Relaxed crystal structures

Y2GaRhW2O12 (P21), relaxed in r2SCAN:
{"group": "P2_1", "cell": {"a": 5.161, "b": 7.34, "c": 10.989, "beta": 90.76}, "sites": [["Y", "2a", 0.0424, 0.2543, 0.453], ["Y", "2a", 0.4537, 0.25, 0.9587], ["Rh", "2a", 0.5516, 0.5012, 0.3676], ["Ga", "2a", 0.9602, 0.5066, 0.8645], ["W", "2a", 0.5555, 0.9942, 0.3516], ["W", "2a", 0.9437, 0.9962, 0.8558], ["O", "2a", 0.8865, 0.4373, 0.2823], ["O", "2a", 0.6202, 0.4336, 0.7862], ["O", "2a", 0.8744, 0.0652, 0.2906], ["O", "2a", 0.6202, 0.0667, 0.7966], ["O", "2a", 0.7316, 0.4564, 0.5302], ["O", "2a", 0.7714, 0.4592, 0.0253], ["O", "2a", 0.7515, 0.0416, 0.5204], ["O", "2a", 0.7536, 0.0396, 0.0228], ["O", "2a", 0.3218, 0.2561, 0.6163], ["O", "2a", 0.1725, 0.252, 0.1206], ["O", "2a", 0.4371, 0.2385, 0.3569], ["O", "2a", 0.0595, 0.245, 0.857]]}

Y2GaIrW2O12 (P21), relaxed in r2SCAN:
{"group": "P2_1", "cell": {"a": 5.154, "b": 7.349, "c": 11.042, "beta": 90.92}, "sites": [["Y", "2a", 0.0399, 0.2543, 0.4517], ["Y", "2a", 0.4528, 0.2485, 0.9586], ["Ir", "2a", 0.5532, 0.4988, 0.3674], ["Ga", "2a", 0.9592, 0.5049, 0.8644], ["W", "2a", 0.5559, 0.9921, 0.3506], ["W", "2a", 0.9419, 0.9947, 0.8576], ["O", "2a", 0.8816, 0.4391, 0.2785], ["O", "2a", 0.6191, 0.431, 0.7866], ["O", "2a", 0.8745, 0.065, 0.29], ["O", "2a", 0.6167, 0.0645, 0.7969], ["O", "2a", 0.7317, 0.4549, 0.5321], ["O", "2a", 0.771, 0.458, 0.0242], ["O", "2a", 0.7533, 0.0405, 0.5201], ["O", "2a", 0.7541, 0.0387, 0.0225], ["O", "2a", 0.3191, 0.2549, 0.6157], ["O", "2a", 0.1738, 0.2504, 0.1208], ["O", "2a", 0.4374, 0.2364, 0.3568], ["O", "2a", 0.0582, 0.2443, 0.8581]]}

Y2MgPtW2O12 (P21), relaxed in r2SCAN:
{"group": "P2_1", "cell": {"a": 5.187, "b": 7.367, "c": 11.059, "beta": 89.95}, "sites": [["Y", "2a", 0.0388, 0.2543, 0.4513], ["Y", "2a", 0.4462, 0.24, 0.9573], ["Pt", "2a", 0.5537, 0.4993, 0.3649], ["Mg", "2a", 0.9553, 0.496, 0.8621], ["W", "2a", 0.5598, 0.9918, 0.3494], ["W", "2a", 0.947, 0.9875, 0.8659], ["O", "2a", 0.8881, 0.4271, 0.2843], ["O", "2a", 0.6, 0.4286, 0.7855], ["O", "2a", 0.8763, 0.0612, 0.3002], ["O", "2a", 0.6229, 0.0628, 0.7899], ["O", "2a", 0.7284, 0.4563, 0.5276], ["O", "2a", 0.7637, 0.4449, 0.0316], ["O", "2a", 0.749, 0.0393, 0.5243], ["O", "2a", 0.7517, 0.0341, 0.0155], ["O", "2a", 0.3208, 0.2514, 0.6135], ["O", "2a", 0.1774, 0.2489, 0.121], ["O", "2a", 0.4355, 0.2381, 0.3564], ["O", "2a", 0.0646, 0.2311, 0.8561]]}

Y2GaIrW2O12 (Pc), relaxed in r2SCAN:
{"group": "Pn", "cell": {"a": 7.357, "b": 11.032, "c": 5.157, "beta": 89.93}, "sites": [["Y", "2a", 0.25, 0.2065, 0.044], ["Y", "2a", 0.7548, 0.296, 0.9566], ["Ir", "2a", 0.4987, 0.1171, 0.5521], ["Ga", "2a", 0.0095, 0.3845, 0.4579], ["W", "2a", 0.9928, 0.1073, 0.5567], ["W", "2a", 0.4975, 0.3992, 0.4413], ["O", "2a", 0.4323, 0.0292, 0.8817], ["O", "2a", 0.0646, 0.0464, 0.8787], ["O", "2a", 0.4574, 0.281, 0.7274], ["O", "2a", 0.0412, 0.2748, 0.7475], ["O", "2a", 0.2553, 0.3703, 0.3258], ["O", "2a", 0.2373, 0.1088, 0.4344], ["O", "2a", 0.938, 0.4644, 0.1178], ["O", "2a", 0.5655, 0.4602, 0.12], ["O", "2a", 0.9576, 0.227, 0.2696], ["O", "2a", 0.5408, 0.2318, 0.2472], ["O", "2a", 0.7536, 0.1335, 0.6839], ["O", "2a", 0.7443, 0.3939, 0.5547]]}

Y2AlIrW2O12 (P21), relaxed in r2SCAN:
{"group": "P2_1", "cell": {"a": 5.136, "b": 7.312, "c": 10.951, "beta": 91.01}, "sites": [["Y", "2a", 0.0399, 0.2543, 0.4501], ["Y", "2a", 0.451, 0.248, 0.9603], ["Ir", "2a", 0.554, 0.4995, 0.3678], ["Al", "2a", 0.9569, 0.5025, 0.8668], ["W", "2a", 0.5564, 0.9922, 0.3474], ["W", "2a", 0.9406, 0.9948, 0.8594], ["O", "2a", 0.8809, 0.4405, 0.2776], ["O", "2a", 0.6334, 0.4332, 0.7876], ["O", "2a", 0.873, 0.0614, 0.2821], ["O", "2a", 0.6123, 0.0627, 0.7993], ["O", "2a", 0.7331, 0.4552, 0.5333], ["O", "2a", 0.7739, 0.4594, 0.0191], ["O", "2a", 0.7531, 0.0413, 0.5185], ["O", "2a", 0.7589, 0.0376, 0.026], ["O", "2a", 0.3172, 0.2556, 0.6166], ["O", "2a", 0.1641, 0.2464, 0.1211], ["O", "2a", 0.4398, 0.2371, 0.3555], ["O", "2a", 0.0537, 0.2472, 0.8592]]}

Y2ScIrW2O12 (P21), relaxed in r2SCAN:
{"group": "P2_1", "cell": {"a": 5.179, "b": 7.432, "c": 11.198, "beta": 90.67}, "sites": [["Y", "2a", 0.04, 0.2543, 0.4542], ["Y", "2a", 0.4532, 0.2446, 0.9561], ["Ir", "2a", 0.5548, 0.4966, 0.367], ["Sc", "2a", 0.9587, 0.5042, 0.8622], ["W", "2a", 0.5567, 0.9909, 0.3559], ["W", "2a", 0.9405, 0.9922, 0.8569], ["O", "2a", 0.8845, 0.4358, 0.278], ["O", "2a", 0.594, 0.4273, 0.7849], ["O", "2a", 0.8751, 0.0685, 0.3017], ["O", "2a", 0.6231, 0.0624, 0.7915], ["O", "2a", 0.7314, 0.454, 0.5305], ["O", "2a", 0.769, 0.4516, 0.0273], ["O", "2a", 0.7512, 0.0378, 0.5226], ["O", "2a", 0.7494, 0.04, 0.0177], ["O", "2a", 0.3219, 0.253, 0.6136], ["O", "2a", 0.1865, 0.256, 0.1172], ["O", "2a", 0.4361, 0.2341, 0.3587], ["O", "2a", 0.0637, 0.2352, 0.8585]]}

Y2AlIrMo2O12 (P21), relaxed in r2SCAN:
{"group": "P2_1", "cell": {"a": 5.131, "b": 7.289, "c": 10.951, "beta": 90.93}, "sites": [["Y", "2a", 0.0394, 0.2543, 0.4517], ["Y", "2a", 0.4506, 0.2488, 0.9619], ["Ir", "2a", 0.5512, 0.5014, 0.3664], ["Al", "2a", 0.9607, 0.5036, 0.8685], ["Mo", "2a", 0.5554, 0.9941, 0.3446], ["Mo", "2a", 0.9415, 0.9963, 0.8579], ["O", "2a", 0.8752, 0.4437, 0.2768], ["O", "2a", 0.637, 0.4342, 0.7869], ["O", "2a", 0.874, 0.064, 0.2842], ["O", "2a", 0.6133, 0.0654, 0.7995], ["O", "2a", 0.7293, 0.4592, 0.5302], ["O", "2a", 0.7751, 0.4609, 0.0182], ["O", "2a", 0.7556, 0.0418, 0.5221], ["O", "2a", 0.7557, 0.0395, 0.0269], ["O", "2a", 0.3208, 0.2569, 0.6174], ["O", "2a", 0.1629, 0.2475, 0.1225], ["O", "2a", 0.4414, 0.2399, 0.3547], ["O", "2a", 0.0558, 0.2494, 0.8586]]}
